Relaxed structures: R-3c Fe2O3(01-12) on R-3c Cr2O3(01-12)

1 cell of Fe2O3(01-12) on 1 of Cr2O3(01-12), with [2-1-10] along [2-1-10]; the film is strained by −0.7% and −1.0% in the plane and +1.6% along its normal. The learned potential PET-MAD placed the film on the substrate, for up to three pairs of terminations. DFT then relaxed up to 6 Å on each side of the interface, with the rest of the substrate held and the rest of the film rigid, and the same atoms of each slab alone.

The interface (20 Cr, 24 Fe and 66 O atoms), relaxed in r2SCAN+rVV10:
110
Lattice="4.943 0 0 0 5.364 0 0 0 51.84" pbc="T T F"
O 1.731 1.158 6.587
O 0.745 3.84 6.587
Cr 0.157 0.255 7.005
Cr 2.318 2.937 7.006
O 3.984 1.758 7.563
O 3.434 4.441 7.562
Cr 2.506 0.574 8.377
Cr 4.911 3.255 8.376
O 1.702 2.498 8.818
O 0.773 5.18 8.818
O 3.235 0.728 10.157
O 4.181 3.41 10.156
Cr 2.47 2.636 10.552
Cr 0.002 5.317 10.55
O 0.951 1.416 11.309
O 1.52 4.098 11.309
Cr 2.471 0.296 12.013
Cr 0 2.978 12.013
O 3.232 2.116 12.424
O 4.183 4.798 12.424
O 1.711 0.311 13.819
O 0.76 2.993 13.819
Cr 2.471 2.131 14.23
Cr 0 4.813 14.23
O 3.992 1.011 14.934
O 3.422 3.693 14.934
Cr 0 2.573 15.637
Cr 2.471 5.255 15.637
O 1.711 1.712 16.049
O 0.76 4.394 16.049
O 4.183 2.588 17.443
O 3.232 5.27 17.443
Cr 2.471 1.727 17.855
Cr 0 4.409 17.855
O 0.949 0.61 18.555
O 1.521 3.292 18.556
Cr 0 2.176 19.254
Cr 2.47 4.86 19.256
O 3.231 1.313 19.667
O 4.18 3.995 19.664
O 0.76 2.209 21.056
O 1.716 4.891 21.058
Cr 2.469 1.348 21.472
Cr 0.005 4.033 21.458
O 3.998 0.236 22.169
O 3.423 2.919 22.172
Cr 4.933 1.811 22.871
Cr 2.48 4.485 22.886
O 1.713 0.94 23.269
O 0.774 3.622 23.27
O 4.196 1.876 24.696
O 3.212 4.555 24.675
Fe 4.912 3.77 25.05
Fe 2.485 1.096 25.073
O 1.522 2.569 25.837
O 0.944 5.248 25.834
Fe 0.017 1.365 26.625
Fe 2.444 4.046 26.624
O 3.23 0.604 26.967
O 4.173 3.291 26.97
O 0.759 1.506 28.388
O 1.701 4.189 28.391
Fe 2.474 0.741 28.735
Fe 4.927 3.425 28.734
O 3.413 2.222 29.522
O 3.989 4.905 29.523
Fe 4.932 1.023 30.318
Fe 2.469 3.706 30.32
O 1.689 0.184 30.672
O 0.771 2.865 30.673
O 4.16 1.169 32.085
O 3.243 3.851 32.086
Fe 2.462 0.33 32.438
Fe 4.941 3.012 32.438
O 1.525 1.821 33.236
O 0.935 4.506 33.235
Fe 4.94 0.634 34.034
Fe 2.461 3.316 34.033
O 4.16 2.476 34.387
O 3.242 5.157 34.388
O 0.771 0.779 35.8
O 1.688 3.462 35.799
Fe 4.933 2.623 36.153
Fe 2.469 5.304 36.153
O 3.406 1.434 36.95
O 3.996 4.114 36.951
Fe 4.932 0.245 37.747
Fe 2.469 2.927 37.749
O 0.771 2.086 38.102
O 1.689 4.769 38.101
O 4.16 0.391 39.514
O 3.243 3.072 39.515
Fe 4.941 2.233 39.868
Fe 2.462 4.916 39.867
O 1.525 1.043 40.666
O 0.935 3.727 40.664
Fe 2.463 2.544 41.404
Fe 4.938 5.226 41.406
O 4.177 1.757 41.771
O 3.226 4.438 41.773
O 1.692 2.677 43.132
O 0.767 5.359 43.133
Fe 4.896 1.921 43.56
Fe 2.506 4.604 43.561
O 3.423 0.744 44.375
O 3.979 3.424 44.376
Fe 2.304 2.24 44.941
Fe 0.155 4.921 44.941
O 0.731 1.338 45.364
O 1.729 4.02 45.362

The strained slab of R-3c Fe2O3(01-12) alone (24 Fe and 36 O atoms), relaxed in r2SCAN+rVV10:
60
Lattice="4.943 0 0 0 5.364 0 0 0 33.6" pbc="T T F"
O 4.16 2.027 6.44
O 3.245 4.709 6.44
Fe 2.648 1.077 6.865
Fe 4.756 3.759 6.865
O 1.518 2.583 7.465
O 0.944 5.265 7.465
Fe 0.083 1.393 8.287
Fe 2.378 4.075 8.288
O 3.256 0.699 8.717
O 4.148 3.381 8.717
O 0.768 1.556 10.075
O 1.692 4.238 10.075
Fe 2.479 0.794 10.448
Fe 4.924 3.476 10.448
O 3.416 2.277 11.235
O 3.986 4.958 11.235
Fe 4.933 1.081 12.009
Fe 2.469 3.764 12.011
O 1.689 0.242 12.364
O 0.771 2.923 12.364
O 4.16 1.227 13.776
O 3.243 3.909 13.777
Fe 2.462 0.388 14.129
Fe 4.941 3.07 14.13
O 1.525 1.88 14.928
O 0.935 4.564 14.926
Fe 4.941 0.693 15.725
Fe 2.461 3.374 15.724
O 4.161 2.535 16.078
O 3.242 5.216 16.079
O 0.772 0.838 17.491
O 1.689 3.52 17.491
Fe 4.934 2.681 17.844
Fe 2.47 5.363 17.844
O 3.406 1.493 18.641
O 3.997 4.172 18.642
Fe 4.933 0.303 19.438
Fe 2.469 2.985 19.44
O 0.771 2.144 19.793
O 1.689 4.827 19.793
O 4.16 0.449 21.205
O 3.243 3.131 21.206
Fe 4.941 2.292 21.559
Fe 2.462 4.974 21.558
O 1.525 1.101 22.357
O 0.935 3.785 22.355
Fe 2.464 2.602 23.095
Fe 4.938 5.285 23.097
O 4.178 1.815 23.462
O 3.227 4.496 23.464
O 0.767 0.053 24.824
O 1.692 2.735 24.823
Fe 4.896 1.979 25.252
Fe 2.506 4.662 25.252
O 3.424 0.802 26.066
O 3.98 3.482 26.067
Fe 2.304 2.298 26.632
Fe 0.155 4.98 26.632
O 0.731 1.396 27.055
O 1.73 4.079 27.054
